Relaxed structures: Pt3Pd on amorphous SiO2

The learned potential PET-MAD made the oxide and the electrode by melting and quenching. DFT then relaxed the atoms toward forces of 0.1 eV/Å.

A periodic stack of oxide and electrode (O68Pd20Pt61Si34), relaxed in r2SCAN:
183
Lattice="10.5 0 0 0 10.5 0 0 0 25.2234" pbc="T T T"
Si 6.482 5.049 0.259
O 8.866 2.83 0.43
Si 3.723 6.182 0.375
O 2.869 4.829 0.727
Si 3.962 0.447 0.849
O 5.239 5.886 0.798
O 5.293 9.987 0.768
Si 0.223 7.333 0.888
O 9.101 7.47 0.93
O 7.868 10.146 0.883
O 0.522 5.747 1.004
O 0.811 3.06 1.215
O 3.263 7.447 1.24
O 2.671 10.031 1.165
O 7.638 5.185 1.393
Si 1.468 4.541 1.49
Si 9.823 2.557 1.706
O 4.058 1.574 2.025
Si 8.271 6.547 1.975
Si 2.538 8.661 1.994
O 0.97 8.212 2.055
O 9.676 0.989 2.208
Si 8.185 0.279 2.337
O 7.233 1.554 2.604
O 7.072 7.389 2.654
O 9.356 3.529 2.911
O 1.595 4.561 3.107
O 9.415 6.277 3.077
O 5.54 3.405 3.366
O 3.309 9.003 3.404
Si 4.353 2.229 3.494
O 7.849 9.71 3.541
Si 6.653 2.296 3.92
O 3.333 6.506 3.891
Si 7.182 8.273 4.003
O 2.972 2.638 4.238
O 5.394 1.329 4.447
Si 4.002 7.934 4.419
Si 9.325 3.543 4.529
Si 1.776 3.711 4.477
O 5.613 8.228 4.577
Si 9.531 6.499 4.663
O 7.921 2.729 4.864
O 0.348 3.011 4.92
O 0.594 6.913 4.976
O 8.313 7.571 5.001
Si 2.179 6.466 5.117
O 9.189 5.007 5.228
O 2.168 4.888 5.552
O 3.046 7.748 5.814
Pd 7.294 6.113 8.03
Pd 1.985 8.441 8.034
Pd 10.296 0.187 8.061
Pt 5.058 1.24 8.127
Pd 10.396 2.843 8.144
Pd 9.778 8.035 8.099
Pt 7.216 8.764 8.133
Pt 4.647 9.164 8.124
Pt 2.469 0.556 8.151
Pt 7.67 0.852 8.236
Pt 5.206 3.857 8.153
Pt 2.533 3.2 8.266
Pt 1.966 5.768 8.279
Pt 7.841 3.537 8.382
Pt 9.805 5.342 8.536
Pt 3.451 7.263 10.088
Pd 6.039 7.321 10.123
Pt 3.691 4.669 10.23
Pt 8.801 9.709 10.236
Pd 1.078 1.746 10.292
Pt 8.98 1.92 10.326
Pt 6.404 4.743 10.31
Pt 0.8 7.033 10.307
Pt 8.65 7.015 10.314
Pt 0.9 9.641 10.25
Pt 6.163 9.968 10.31
Pt 3.703 2.023 10.353
Pt 6.352 2.114 10.352
Pt 0.924 4.361 10.382
Pt 3.499 9.883 10.35
Pt 4.915 5.967 12.298
Pt 4.811 8.567 12.334
Pd 10.171 0.465 12.407
Pt 7.559 0.614 12.412
Pt 4.907 0.722 12.438
Pd 10.203 3.086 12.425
Pd 2.331 3.153 12.412
Pd 4.979 3.348 12.439
Pt 10.108 5.687 12.431
Pt 2.274 5.79 12.362
Pd 7.536 5.835 12.427
Pt 10.051 8.334 12.419
Pt 2.165 8.425 12.433
Pd 7.44 8.457 12.351
Pt 2.254 0.545 12.466
Pt 7.619 3.253 12.471
Pt 0.981 4.471 14.519
Pt 3.606 4.581 14.493
Pt 3.538 7.19 14.487
Pt 6.134 7.193 14.45
Pt 8.785 9.733 14.517
Pd 3.558 9.805 14.531
Pt 6.154 9.83 14.476
Pt 0.981 1.833 14.607
Pt 3.61 1.933 14.554
Pt 8.843 1.877 14.609
Pt 6.224 1.968 14.604
Pt 6.222 4.581 14.552
Pt 0.922 7.098 14.602
Pt 8.776 7.101 14.598
Pd 8.839 4.49 14.658
Pt 0.917 9.718 14.655
Pt 7.182 8.472 16.58
Pt 2.467 0.583 16.699
Pt 7.299 0.562 16.684
Pt 10.002 0.574 16.677
Pt 2.449 3.203 16.689
Pt 10.302 3.16 16.676
Pt 2.445 5.796 16.727
Pd 7.242 5.827 16.689
Pt 10.306 5.803 16.704
Pt 2.451 8.416 16.676
Pt 10.007 8.419 16.697
Pd 7.341 3.182 16.761
Pt 4.83 4.479 16.913
Pt 4.803 7.108 16.909
Pt 4.877 1.864 16.961
Pt 4.841 9.746 16.973
Pd 0.961 9.743 18.417
Pd 8.908 4.498 18.455
Pd 8.531 7.363 18.538
O 7.469 10.249 19.35
O 9.323 1.571 19.707
O 1.704 1.771 19.844
O 6.595 7.146 19.88
O 6.922 2.393 20.145
O 4.348 2.463 20.072
Si 7.159 8.736 20.066
Si 7.856 1.068 20.248
O 1.315 5.69 20.361
Si 0.193 1.882 20.493
O 5.678 4.729 20.606
Si 2.986 2.076 20.842
Si 5.641 3.118 20.821
O 0.04 3.405 21.097
Si 6.381 6.098 21.136
O 5.999 9.357 21.168
Si 1.277 4.411 21.436
O 8.243 8.629 21.356
O 0.259 0.705 21.581
O 2.553 3.439 21.626
Si 1.577 6.723 21.635
O 3.074 7.287 21.576
O 7.828 5.619 21.733
O 7.8 0.627 21.837
O 3.301 0.873 21.877
O 0.623 7.972 21.996
Si 7.241 9.625 22.223
O 5.513 6.901 22.253
O 5.478 2.801 22.423
O 1.318 5.467 22.696
Si 4.118 7.545 22.786
Si 0.211 0.482 23.16
O 7.868 2.892 23.229
Si 8.425 5.737 23.244
O 3.969 9.13 23.21
Si 3.206 0.076 23.286
O 9.086 7.167 23.421
Si 10.286 8.198 23.377
O 9.727 9.731 23.487
O 1.639 10.422 23.631
O 9.525 4.612 23.721
O 10.326 1.928 23.776
Si 6.374 2.619 23.759
O 6.904 9.305 23.776
O 3.677 6.625 24.047
Si 9.212 3.061 24.089
O 7.123 5.727 24.179
O 6.415 1.177 24.423
O 3.758 0.978 24.54
O 0.72 7.894 24.674
O 5.975 3.594 24.996
Si 6.624 10.241 25.082

A periodic stack of oxide and electrode (O68Pd20Pt61Si34), relaxed in r2SCAN:
183
Lattice="10.5 0 0 0 10.5 0 0 0 26.9909" pbc="T T T"
O 7.253 7.56 0.074
O 5.647 5.436 0.422
Si 3.811 8.557 0.48
Si 5.468 3.885 0.841
O 6.967 3.266 0.911
O 9.656 3.957 0.851
Si 0.553 4.791 1.011
Si 6.237 6.797 1.071
O 7.5 10.03 1.088
O 1.868 3.894 1.306
O 4.996 7.809 1.287
O 3.094 9.559 1.503
Si 8.42 3.257 1.652
O 8.832 1.715 1.87
O 2.859 1.633 2.016
O 4.499 3.774 2.146
O 0.327 5.808 2.245
Si 8.3 0.25 2.289
Si 2.96 3.218 2.286
O 7.076 6.399 2.402
Si 2.888 0.152 2.651
O 9.547 9.8 2.651
O 8.153 4.027 3.056
O 1.514 10.292 3.397
O 7.315 0.431 3.557
Si 7.7 5.487 3.597
Si 0.189 9.464 3.74
O 4.074 0.154 3.752
O 2.575 3.571 3.809
Si 0.123 6.342 3.753
O 0.494 7.901 3.762
O 9.06 6.157 4.19
O 5.087 7.566 4.335
O 6.503 5.292 4.692
O 1.192 5.626 4.739
O 0.356 1.966 4.849
Si 2.404 4.603 5.039
Si 7.071 0.369 5.148
Si 5.219 6.154 5.196
O 10.154 9.912 5.206
Si 4.191 0.442 5.342
O 3.839 5.322 5.299
O 5.676 1.16 5.522
O 6.851 9.311 5.576
Si 5.475 8.443 5.698
Si 9.966 0.912 5.775
O 2.92 1.281 5.848
O 8.347 1.112 5.881
Si 1.529 2.092 6.048
O 4.291 9.488 6.068
O 1.936 3.643 6.277
O 5.588 7.036 6.561
O 0.474 1.254 7.052
Pd 6.727 2.535 7.466
Pt 5.119 3.591 9.169
Pt 7.755 4.238 9.175
Pt 2.378 8.332 9.231
Pt 5.046 8.824 9.157
Pt 3.186 0.399 9.337
Pt 5.802 0.927 9.344
Pt 2.539 3.017 9.309
Pd 1.753 5.669 9.259
Pt 4.421 6.156 9.252
Pt 7.009 6.847 9.272
Pt 7.699 9.414 9.255
Pd 8.477 1.523 9.364
Pt 10.359 3.583 9.445
Pt 9.62 6.211 9.511
Pt 10.255 8.801 9.519
Pt 0.552 0.886 9.617
Pd 4.712 2.104 11.499
Pt 2.402 4.551 11.54
Pt 5.019 4.737 11.461
Pt 2.455 7.175 11.505
Pd 5.072 7.377 11.502
Pd 4.836 9.998 11.532
Pd 7.326 2.138 11.628
Pd 2.2 9.807 11.594
Pt 2.104 1.924 11.668
Pt 7.621 4.75 11.677
Pt 7.696 7.374 11.704
Pt 7.452 9.995 11.72
Pt 10.272 4.665 11.829
Pt 10.342 7.284 11.837
Pt 9.966 2.032 11.856
Pt 10.088 9.912 11.876
Pt 3.255 5.885 13.638
Pt 3.267 8.508 13.645
Pt 3.177 0.626 13.709
Pd 5.809 0.74 13.71
Pt 3.216 3.256 13.687
Pt 5.851 3.37 13.657
Pd 5.917 5.984 13.674
Pt 5.906 8.615 13.701
Pt 8.452 0.703 13.926
Pt 8.492 3.332 13.868
Pd 8.556 5.95 13.933
Pt 0.608 3.282 14.026
Pt 8.536 8.573 13.951
Pt 0.582 0.645 14.069
Pt 0.66 5.907 14.058
Pt 0.662 8.522 14.073
Pt 4.286 7.197 15.747
Pt 4.243 1.926 15.818
Pt 4.31 4.56 15.773
Pt 6.941 4.591 15.839
Pt 4.242 9.823 15.797
Pd 6.909 1.978 15.854
Pd 6.905 7.253 15.853
Pd 6.881 9.886 15.904
Pt 1.623 1.915 16.195
Pt 9.503 1.914 16.181
Pt 1.673 4.561 16.17
Pt 9.556 4.571 16.199
Pt 1.622 7.189 16.241
Pt 1.596 9.806 16.25
Pt 9.528 7.198 16.288
Pt 9.491 9.806 16.281
Pt 3.235 5.872 17.948
Pt 3.256 8.504 17.939
Pt 3.132 3.264 18.035
Pt 7.888 5.893 18.013
Pd 3.13 0.598 18.09
Pt 5.585 1.924 18.129
Pt 8.024 3.276 18.082
Pt 7.885 8.499 18.057
Pd 7.976 0.625 18.156
Pd 0.233 3.209 18.228
Pt 5.542 4.533 18.271
Pt 5.57 9.828 18.312
Pt 5.594 7.182 18.393
O 0.046 7.931 19.714
Pd 4.075 1.969 20.194
Pd 6.591 3.16 20.246
Pd 3.608 7.219 20.157
O 1.071 2.614 20.478
O 1.748 10.261 20.499
O 0.549 5.293 20.646
Si 0.697 9.038 20.772
Si 0.028 6.796 20.931
Si 1.951 1.327 21.138
Si 0.529 3.851 21.394
O 9.911 9.756 21.48
O 9.071 6.675 21.658
O 9.528 3.514 21.841
O 1.079 7.761 21.811
O 3.174 2.14 22.106
O 7.024 3.151 22.433
O 3.987 7.367 22.387
O 0.986 1.082 22.501
O 6.776 7.878 22.466
Si 10.152 0.219 22.748
Si 8.577 2.689 22.817
O 1.421 3.962 22.755
O 3.887 4.757 22.806
O 8.821 1.129 22.866
Si 8.071 6.971 22.885
Si 2.923 3.449 23.045
Si 5.334 7.97 23.177
O 7.383 5.619 23.45
Si 3.798 6.182 23.573
O 5.054 9.464 23.695
Si 7.055 4.109 23.809
O 8.877 7.679 24.087
O 10.313 9.917 24.121
O 8.443 3.377 24.311
O 5.112 6.815 24.354
O 3.249 2.961 24.554
O 2.575 6.113 24.612
O 5.762 3.814 24.686
Si 9.918 8.591 24.925
O 5.194 1.202 25.009
Si 4.694 2.708 25.229
Si 5.343 10.108 25.154
O 0.765 7.807 25.252
O 6.854 9.729 25.568
Si 1.76 6.733 25.882
O 4.341 9.469 26.241
O 9.248 9.04 26.327
O 0.893 5.598 26.641
O 4.588 3.029 26.789
Si 7.708 9.088 26.781
O 2.776 7.446 26.917

A periodic stack of oxide and electrode (O68Pd20Pt61Si34), relaxed in r2SCAN:
183
Lattice="10.5 0 0 0 10.5 0 0 0 27.9135" pbc="T T T"
O 4.904 2.3 0.076
O 7.934 9.333 0.646
Si 9.291 8.45 0.812
O 2.766 1.138 1.057
Si 6.455 9.818 1.057
O 10.273 9.478 1.534
Si 5.46 2.203 1.582
O 6.287 0.822 1.744
O 9.404 7.078 1.703
O 6.028 8.62 2.031
O 6.03 3.678 2.084
O 0.587 1.238 2.242
O 3.682 5.235 2.306
O 1.541 6.918 2.284
Si 2.178 1.555 2.54
O 4.128 2.477 2.619
Si 10.169 0.038 2.716
Si 0.011 6.525 2.772
Si 4.625 4.06 2.897
O 10.476 4.911 2.948
Si 2.919 6.5 3.042
O 8.69 0.604 3.167
O 1.778 3.005 3.258
O 4.01 7.671 3.254
Si 5.52 8.207 3.471
O 2.704 0.428 3.618
Si 0.419 3.665 3.898
O 0.24 9.817 4.039
O 9.544 2.837 4.186
O 6.476 7.125 4.244
O 10.148 7.144 4.225
O 4.818 4.404 4.439
O 5.641 9.547 4.379
Si 8.587 1.558 4.499
O 2.432 6.128 4.524
O 7.016 1.942 4.837
Si 2.981 0.402 5.217
O 4.123 1.586 5.328
O 0.963 4.117 5.371
Si 0.096 10.23 5.591
O 9.31 0.738 5.728
Si 5.679 1.782 5.81
Si 1.846 5.389 5.822
Si 6.812 6.987 5.847
Si 10.006 7.288 5.828
O 1.515 0.472 5.967
Si 4.801 4.621 6.039
O 3.706 9.621 5.968
Si 5.341 9.551 5.983
O 8.418 6.898 6.144
O 10.279 8.818 6.334
O 5.942 5.72 6.379
O 0.722 6.387 6.505
O 5.97 0.406 6.631
O 5.473 3.214 6.579
O 3.274 4.939 6.563
O 6.102 8.265 6.598
Pd 7.307 3.548 7.777
Pd 0.658 2.143 9.529
Pt 5.912 2.135 9.629
Pt 8.537 2.143 9.627
Pt 3.289 2.158 9.6
Pt 0.657 4.781 9.572
Pt 3.275 4.775 9.601
Pt 5.904 4.79 9.635
Pt 8.552 4.803 9.618
Pt 0.635 7.388 9.578
Pt 3.253 7.401 9.596
Pd 5.877 7.407 9.564
Pt 8.508 7.395 9.598
Pt 0.638 9.995 9.581
Pt 3.252 10.022 9.585
Pt 5.866 10.037 9.623
Pd 8.502 10.017 9.57
Pd 0.477 0.828 11.863
Pt 3.103 0.827 11.879
Pt 5.72 0.832 11.902
Pt 8.354 0.825 11.89
Pt 0.483 3.437 11.851
Pt 3.107 3.468 11.888
Pd 5.725 3.478 11.922
Pt 8.349 3.457 11.896
Pt 0.472 6.076 11.861
Pd 3.116 6.089 11.899
Pd 5.709 6.098 11.886
Pd 8.329 6.093 11.887
Pt 0.48 8.714 11.875
Pt 3.108 8.705 11.891
Pd 5.728 8.696 11.904
Pt 8.347 8.711 11.887
Pt 0.347 2.126 14.144
Pt 0.309 4.764 14.115
Pt 8.176 4.774 14.145
Pt 0.355 7.394 14.136
Pt 2.969 2.143 14.154
Pt 5.584 2.136 14.176
Pt 8.204 2.136 14.156
Pt 2.931 4.764 14.17
Pd 5.555 4.788 14.188
Pt 2.985 7.4 14.18
Pt 5.587 7.408 14.211
Pt 8.205 7.398 14.172
Pt 0.378 10.015 14.172
Pd 2.989 10.012 14.174
Pt 5.597 10.012 14.202
Pt 8.233 10.014 14.193
Pd 4.279 0.75 16.247
Pt 9.552 3.446 16.232
Pt 9.555 6.086 16.24
Pd 1.676 0.828 16.319
Pt 6.919 0.823 16.312
Pt 9.537 0.824 16.338
Pt 1.701 3.436 16.322
Pd 4.308 3.441 16.286
Pt 6.919 3.454 16.301
Pt 1.69 6.084 16.305
Pt 6.9 6.096 16.314
Pt 4.309 6.176 16.297
Pt 1.755 8.713 16.278
Pt 6.831 8.708 16.266
Pd 9.551 8.7 16.311
Pt 3.062 7.427 18.332
Pt 3.081 9.998 18.346
Pt 0.261 2.136 18.402
Pt 0.246 4.799 18.353
Pd 3.108 4.805 18.385
Pt 0.357 7.385 18.441
Pt 5.426 8.692 18.406
Pd 3.108 2.14 18.45
Pt 0.344 9.995 18.471
Pt 5.532 0.801 18.592
Pt 5.67 3.422 18.615
Pt 8.282 3.404 18.629
Pt 8.299 6.027 18.573
Pt 8.112 8.622 18.585
Pt 8.139 0.753 18.69
Pd 5.625 6.065 18.675
Pd 1.629 3.581 20.16
O 7.894 0.666 20.725
Si 0.404 9.911 20.716
O 0.485 0.985 21.224
O 7.077 8.596 21.251
O 1.779 9.288 21.327
O 9.623 9.291 21.547
Si 8.087 9.872 21.627
O 2.846 6.914 21.786
O 4.443 8.938 21.778
O 5.41 6.459 21.851
Si 5.796 8.053 22.069
Si 2.895 8.509 22.123
O 1.212 3.126 22.37
O 3.456 4.499 22.504
Si 3.986 6.034 22.539
Si 0.641 1.617 22.663
O 7.716 10.221 23.189
Si 2.084 4.135 23.304
O 6.153 8.197 23.648
O 9.844 1.553 23.681
O 1.195 5.445 23.664
O 2.654 8.638 23.734
O 1.573 0.794 23.754
O 4.051 6.47 24.116
Si 6.966 9.402 24.354
O 2.384 3.368 24.685
Si 0.305 0.813 24.823
Si 3.238 7.658 24.888
O 10.1 7.088 24.964
Si 0.826 6.036 25.144
O 5.897 10.312 25.18
O 8.048 8.751 25.371
O 10.41 9.846 25.354
O 2.062 6.915 25.722
Si 9.598 8.464 25.692
O 4.081 8.539 25.936
O 0.535 1.922 25.995
Si 1.458 3.275 26.019
O 0.632 4.694 26.093
Si 4.757 9.964 26.283
O 3.621 0.631 26.461
O 2.505 3.033 27.218
O 9.794 8.108 27.249
Si 3.409 1.752 27.624
O 5.485 9.811 27.708
